Relaxed point defects in Sr3Sn2O7 (Cmc21)

Each is one defect in a periodic cell, named by the atoms that it adds and removes. Nearby atoms may have rearranged, and its site needn't be the most stable one. Unless it was free, the lattice is the bulk crystal's, which may come from another functional.

One interstitial H atom (HO56Sn16Sr24, charge +1), loosely relaxed in r2SCAN:
97
Lattice="0 11.5091 0 -10.3478 2.8773 -5.7271 -10.3478 -2.8773 5.7271" pbc="T T T"
Sr -10.41 7.153 -5.654
O -10.313 9.682 -5.688
Sr -10.351 12.925 -5.61
O -12.602 2.708 -4.452
O -8.126 2.716 -4.45
O -12.123 5.598 -4.139
O -8.594 5.596 -4.095
O -12.154 11.347 -4.135
O -8.564 11.334 -4.109
Sr -6.483 4.29 -2.983
Sr -14.237 4.355 -3.01
O -10.411 7.625 -3
Sr -14.245 10.122 -2.966
Sn -12.41 1.441 -2.857
Sn -8.336 1.45 -2.857
O -10.37 1.75 -2.928
Sn -12.428 7.194 -2.858
Sr -6.468 10.239 -2.892
Sr -10.385 4.281 -2.751
O -14.451 6.876 -2.788
O -6.231 6.913 -2.817
Sn -8.462 7.204 -2.843
O -14.441 12.667 -2.81
O -6.286 12.749 -2.789
Sr -10.391 10.149 -2.729
O -12.609 3.05 -1.6
O -8.155 3.054 -1.596
O -12.639 8.794 -1.59
O -8.069 8.764 -1.595
O -12.098 5.925 -1.268
O -8.579 5.955 -1.26
O -12.13 11.67 -1.267
O -8.572 11.661 -1.276
Sr -16.794 4.222 -0.28
Sr -14.237 1.39 -0.089
Sr -6.482 1.379 -0.078
O -10.357 3.968 -0.079
Sr -3.908 4.258 -0.122
Sr -14.24 7.128 -0.08
O -10.363 9.703 -0.096
Sr -16.821 10.024 -0.098
Sr -3.883 9.988 -0.096
Sn -18.682 1.439 0.011
Sn -2.05 1.423 0.004
Sn -12.383 4.315 -0.002
Sn -8.335 4.319 0.001
O -6.305 4.605 0.016
Sr -6.491 7.144 -0.024
Sn -18.628 7.161 0.04
Sn -2.024 7.165 0.026
O -4.071 7.441 -0.009
O -16.617 7.505 0.049
Sn -12.398 10.058 0.001
Sn -8.339 10.052 -0.005
O -6.296 10.323 0.032
Sr -10.359 1.426 0.119
O -16.648 1.721 0.081
O -4.083 1.714 0.053
O -14.422 4.581 0.087
O -14.426 10.361 0.083
Sr -10.376 7.168 0.187
O -12.576 2.712 1.273
O -8.107 2.731 1.283
O -18.202 5.553 1.345
O -2.32 5.582 1.278
O -12.586 8.459 1.282
O -8.149 8.477 1.292
O -12.103 -0.172 1.59
O -8.603 -0.165 1.576
O -12.099 5.584 1.607
O -8.601 5.603 1.59
H -16.626 4.741 2.242
Sr -6.491 10.097 2.739
Sr -14.217 -1.363 2.77
Sn -8.331 1.43 2.848
O -10.344 1.779 2.808
Sr -14.079 4.353 2.814
Sr -6.488 4.38 2.764
O -6.295 1.135 2.881
O -14.414 1.201 2.921
Sn -12.371 1.428 2.852
O -14.424 6.881 2.928
O -6.296 6.931 2.874
Sn -12.389 7.189 2.879
Sn -8.333 7.189 2.887
O -10.36 7.534 2.85
Sr -10.352 -1.442 2.985
Sr -10.325 4.321 3.019
O -12.501 3.003 4.163
O -8.089 3.005 4.167
O -12.617 8.771 4.152
O -8.102 8.782 4.157
O -12.137 0.128 4.434
O -8.599 0.146 4.45
O -12.103 5.866 4.451
O -8.581 5.878 4.462
O -10.362 -1.786 5.677

One interstitial H atom (HO56Sn16Sr24, charge -1), loosely relaxed in r2SCAN:
97
Lattice="0 11.5091 0 -10.3478 2.8773 -5.7271 -10.3478 -2.8773 5.7271" pbc="T T T"
O -10.365 4.005 -5.645
Sr -10.342 7.206 -5.616
Sr -10.366 12.949 -5.592
O -8.092 2.719 -4.459
O -12.595 8.471 -4.469
O -12.173 5.592 -4.114
O -8.396 5.609 -4.146
O -8.616 11.345 -4.118
O -12.103 11.355 -4.126
O -10.352 7.532 -3.013
Sr -6.498 10.092 -2.951
Sr -14.244 10.15 -2.967
Sn -12.392 1.457 -2.866
Sn -8.323 1.455 -2.854
O -10.355 1.816 -2.936
Sr -14.259 4.397 -2.926
Sr -6.398 4.474 -2.897
Sn -12.387 7.212 -2.873
Sr -10.33 4.356 -2.775
O -14.437 6.977 -2.821
Sn -8.328 7.241 -2.843
O -6.305 12.63 -2.779
O -14.424 12.68 -2.847
Sr -10.375 10.107 -2.715
O -6.33 7.118 -2.547
O -12.594 3.056 -1.612
O -8.093 3.075 -1.611
O -12.575 8.822 -1.607
O -8.292 8.893 -1.629
O -8.629 5.936 -1.269
O -12.056 5.953 -1.289
O -12.128 11.684 -1.271
O -8.637 11.724 -1.232
O -16.695 1.468 -0.355
O -14.392 4.737 -0.179
Sr -16.838 10.079 -0.151
Sr -14.284 1.419 -0.086
Sr -6.491 1.376 -0.102
O -10.364 3.973 -0.075
Sr -16.769 4.14 -0.075
Sr -3.895 4.239 -0.069
Sr -14.266 7.196 -0.148
Sr -6.476 7.176 -0.056
Sr -3.916 10.019 -0.086
Sn -18.692 1.416 -0.027
Sn -2.053 1.442 0.014
O -4.09 1.696 0.049
Sn -12.393 4.339 -0.03
Sn -8.335 4.32 -0.01
Sn -18.669 7.198 0.001
Sn -2.052 7.203 0.004
O -16.649 7.541 0.023
O -10.398 9.759 0.002
Sn -12.416 10.091 0.01
Sn -8.362 10.094 0.013
O -14.444 10.345 0.034
O -6.324 10.327 -0.001
O -6.3 4.628 0.073
Sr -10.372 7.216 0.12
O -4.08 7.493 0.132
Sr -10.399 1.45 0.153
O -18.403 5.579 1.24
O -8.169 8.455 1.235
O -2.261 -0.175 1.251
O -12.585 2.725 1.265
O -8.126 2.71 1.257
O -12.646 8.479 1.265
H -15.46 2.843 1.385
O -8.603 -0.159 1.618
O -12.164 -0.146 1.607
O -12.175 5.584 1.589
O -8.605 5.578 1.601
Sr -14.303 4.331 2.684
O -10.413 7.503 2.727
O -10.376 1.798 2.818
Sr -6.504 4.393 2.768
Sn -8.383 7.196 2.846
Sr -14.263 10.085 2.77
Sr -6.509 10.081 2.805
O -6.307 1.15 2.92
Sn -12.413 1.444 2.889
Sn -8.335 1.454 2.877
O -14.446 6.937 2.931
O -6.329 6.977 2.918
Sn -12.424 7.193 2.857
Sr -10.394 -1.436 2.976
Sr -10.39 4.329 2.988
O -14.401 1.038 3.088
O -12.643 3.07 4.128
O -8.147 3.084 4.102
O -12.563 8.816 4.127
O -8.362 8.8 4.074
O -12.066 0.169 4.491
O -8.626 0.179 4.471
O -12.134 5.938 4.472
O -8.616 5.932 4.457
O -10.363 3.972 5.652
